Relaxed structures from a DFT study of the etch step (*O)3SiF + CHF3(g) → (*O)2SiF2 + *OCHF2 (CHF3 breaking the Si-O back bond) on α-cristobalite SiO2(101) with 4.9 single silanols per nm²

They can include metastable forms, forms that only their symmetry keeps from distorting, and reference structures, such as a clean host or a free molecule. Many lattices were held, and may come from another functional. Learned potentials proposed many of the starting structures, and made any amorphous part.

A slab (1 C, 4 F, 16 H, 63 O and 32 Si atoms), relaxed in r2SCAN+rVV10 with the first 40 atoms held:
116
Lattice="12.8567 0 0 -2.0524 12.6918 0 0 0 22.5" pbc="T T F"
H 7.08 2.814 6
H 3.353 5.987 6
H -0.375 9.16 6
H 8.755 12.333 6
H 1.73 0.184 6.474
H 10.859 3.357 6.474
H 7.132 6.53 6.474
H 3.405 9.703 6.474
O 5.86 1.102 7.332
O 2.133 4.275 7.332
O 11.262 7.448 7.332
O 7.535 10.621 7.332
Si 6.589 2.542 7.355
Si 2.862 5.715 7.355
Si -0.866 8.888 7.355
Si 8.264 12.061 7.355
Si 2.254 0.295 7.843
O 9.267 0.518 7.774
Si 11.383 3.467 7.843
O 5.539 3.691 7.774
Si 7.656 6.64 7.843
O 1.812 6.864 7.774
Si 3.929 9.813 7.843
O 10.941 10.037 7.774
O 0 2.816 7.898
O 9.129 5.989 7.898
O 5.402 9.162 7.898
O 1.675 12.335 7.898
Si 5.232 0.017 8.345
O 2.383 1.84 8.29
Si 1.505 3.19 8.345
O 11.512 5.013 8.29
Si 10.634 6.363 8.345
O 7.785 8.186 8.29
Si 6.907 9.536 8.345
O 4.058 11.358 8.29
O 7.806 2.577 8.414
O 4.078 5.75 8.414
O 0.351 8.923 8.414
O 9.481 12.096 8.414
Si 10.772 11.239 8.849
Si 9.106 1.718 8.851
O 10.409 2.671 8.859
Si 5.375 4.891 8.854
O 6.678 5.846 8.862
Si 1.645 8.061 8.851
O 2.953 9.017 8.87
O -0.77 12.182 8.866
O 1.593 3.888 9.791
O 10.714 7.064 9.795
O 6.919 10.143 9.843
O 5.266 0.563 9.879
O 5.183 4.296 10.346
O 1.416 7.453 10.331
O 10.471 10.713 10.343
O 8.951 1.163 10.37
O 9.05 5.608 11.14
O 0.281 2.126 11.161
Si 0.976 3.583 11.239
Si 10.027 6.892 11.237
Si 4.591 0.272 11.319
O 5.542 8.397 11.268
Si 6.303 9.826 11.294
O 1.715 11.571 11.256
O -0.122 4.702 11.599
O 9.141 8.177 11.599
O 3.621 1.507 11.677
O 5.233 10.991 11.66
Si 9.585 1.63 11.782
Si 11.032 10.897 11.846
O 9.78 3.23 11.877
Si 5.73 4.445 11.866
Si 1.905 7.604 11.864
O -0.412 10.128 11.902
O 7.236 3.874 11.994
O 3.401 7.022 12.02
O 10.992 0.906 12.07
Si 8.736 4.436 12.2
O -1.567 12.446 12.229
Si 12.563 1.16 12.33
O 2.165 3.626 12.336
O 5.784 5.993 12.313
O 1.939 9.154 12.305
Si 1.086 10.521 12.329
O 11.169 6.697 12.361
Si 4.94 7.361 12.372
O 7.422 9.905 12.443
O 5.694 0.145 12.53
Si -0.388 5.817 12.742
Si 3.418 2.695 12.76
O 4.756 3.593 12.837
O 0.904 6.786 12.836
Si 8.814 9.18 12.831
O 8.514 1.204 12.946
O 10.002 10.268 12.912
Si 4.579 11.611 12.977
O 8.897 4.944 13.731
F 3.682 10.485 13.682
O -0.067 1.885 13.771
O 1.067 11.232 13.796
O 5.153 7.948 13.871
H 9.776 5.21 14.036
H 0.834 1.84 14.131
O -0.759 5.098 14.15
H 4.626 8.71 14.134
F 5.586 11.845 14.147
C 8.586 1.701 14.222
O 2.973 2.06 14.194
H 8.971 2.722 14.283
H -0.471 4.183 14.268
O 8.713 8.438 14.257
H 3.392 1.234 14.459
H 7.879 8.012 14.482
H 1.614 10.818 14.468
F 7.339 1.691 14.749
F 9.37 0.91 14.995

A slab (1 C, 4 F, 16 H, 63 O and 32 Si atoms), relaxed in r2SCAN+rVV10 with the first 40 atoms held:
116
Lattice="12.8567 0 0 -2.0524 12.6918 0 0 0 22.5" pbc="T T F"
H 7.08 2.814 6
H 3.353 5.987 6
H -0.375 9.16 6
H 8.755 12.333 6
H 1.73 0.184 6.474
H 10.859 3.357 6.474
H 7.132 6.53 6.474
H 3.405 9.703 6.474
O 5.86 1.102 7.332
O 2.133 4.275 7.332
O 11.262 7.448 7.332
O 7.535 10.621 7.332
Si 6.589 2.542 7.355
Si 2.862 5.715 7.355
Si -0.866 8.888 7.355
Si 8.264 12.061 7.355
Si 2.254 0.294 7.843
O 9.266 0.518 7.774
Si 11.383 3.467 7.843
O 5.539 3.691 7.774
Si 7.656 6.64 7.843
O 1.812 6.864 7.774
Si 3.929 9.813 7.843
O 10.942 10.037 7.774
O 0 2.816 7.898
O 9.129 5.989 7.898
O 5.402 9.162 7.898
O 1.675 12.335 7.898
Si 5.232 0.017 8.345
O 2.383 1.84 8.29
Si 1.505 3.19 8.345
O 11.512 5.013 8.29
Si 10.634 6.363 8.345
O 7.785 8.186 8.29
Si 6.907 9.536 8.345
O 4.058 11.358 8.29
O 7.806 2.577 8.414
O 4.078 5.75 8.414
O 0.351 8.923 8.414
O 9.48 12.096 8.414
Si 9.106 1.718 8.855
O 10.412 2.667 8.859
Si 5.375 4.891 8.852
O 6.677 5.846 8.862
Si 1.648 8.059 8.856
O 2.952 9.021 8.87
Si 10.77 11.238 8.851
O -0.77 12.18 8.869
O 1.598 3.899 9.786
O 10.736 7.066 9.789
O 6.899 10.163 9.838
O 5.249 0.57 9.875
O 5.179 4.288 10.34
O 1.458 7.442 10.339
O 10.452 10.717 10.345
O 8.958 1.176 10.384
O 9.025 5.629 11.108
O 0.331 2.131 11.174
Si 0.989 3.606 11.239
Si 10.025 6.892 11.215
Si 4.569 0.304 11.315
O 5.56 8.401 11.263
Si 6.278 9.849 11.29
O 1.689 11.604 11.292
O 9.14 8.187 11.547
O -0.126 4.712 11.591
O 3.605 1.548 11.662
O 5.193 10.992 11.676
Si 9.623 1.668 11.775
O 9.796 3.271 11.817
Si 5.739 4.453 11.853
Si 1.917 7.622 11.884
O -0.435 10.121 11.9
Si 11.01 10.888 11.852
O 7.245 3.884 11.979
O 11.027 0.94 12.062
O 3.415 7.066 12.106
Si 8.743 4.451 12.177
O -1.576 12.432 12.24
Si 12.599 1.169 12.336
O 2.176 3.677 12.337
O 5.795 6.002 12.281
O 1.922 9.178 12.283
Si 1.056 10.531 12.344
O 11.157 6.712 12.354
Si 4.97 7.384 12.394
O 7.42 9.957 12.423
O 5.691 0.204 12.509
Si -0.397 5.829 12.733
Si 3.42 2.732 12.754
O 4.77 3.609 12.838
O 0.894 6.798 12.832
Si 8.78 9.165 12.78
O 9.974 10.248 12.918
O 8.604 1.243 12.987
Si 4.514 11.628 12.973
O 8.956 5.041 13.678
F 3.566 10.584 13.691
O -0.019 1.875 13.784
O 0.977 11.194 13.831
O 5.145 8.033 13.866
H 0.894 1.849 14.118
H 9.81 4.855 14.093
O -0.777 5.097 14.135
O 8.472 8.335 14.14
F 5.521 11.902 14.144
O 2.967 2.094 14.187
H 8.829 7.442 14.225
H 6.043 8.104 14.216
C 8.91 1.402 14.306
H -0.449 4.197 14.266
H 1.674 10.91 14.428
H 3.398 1.282 14.472
F 9.874 2.37 14.473
H 9.277 0.491 14.777
F 7.81 1.842 14.95
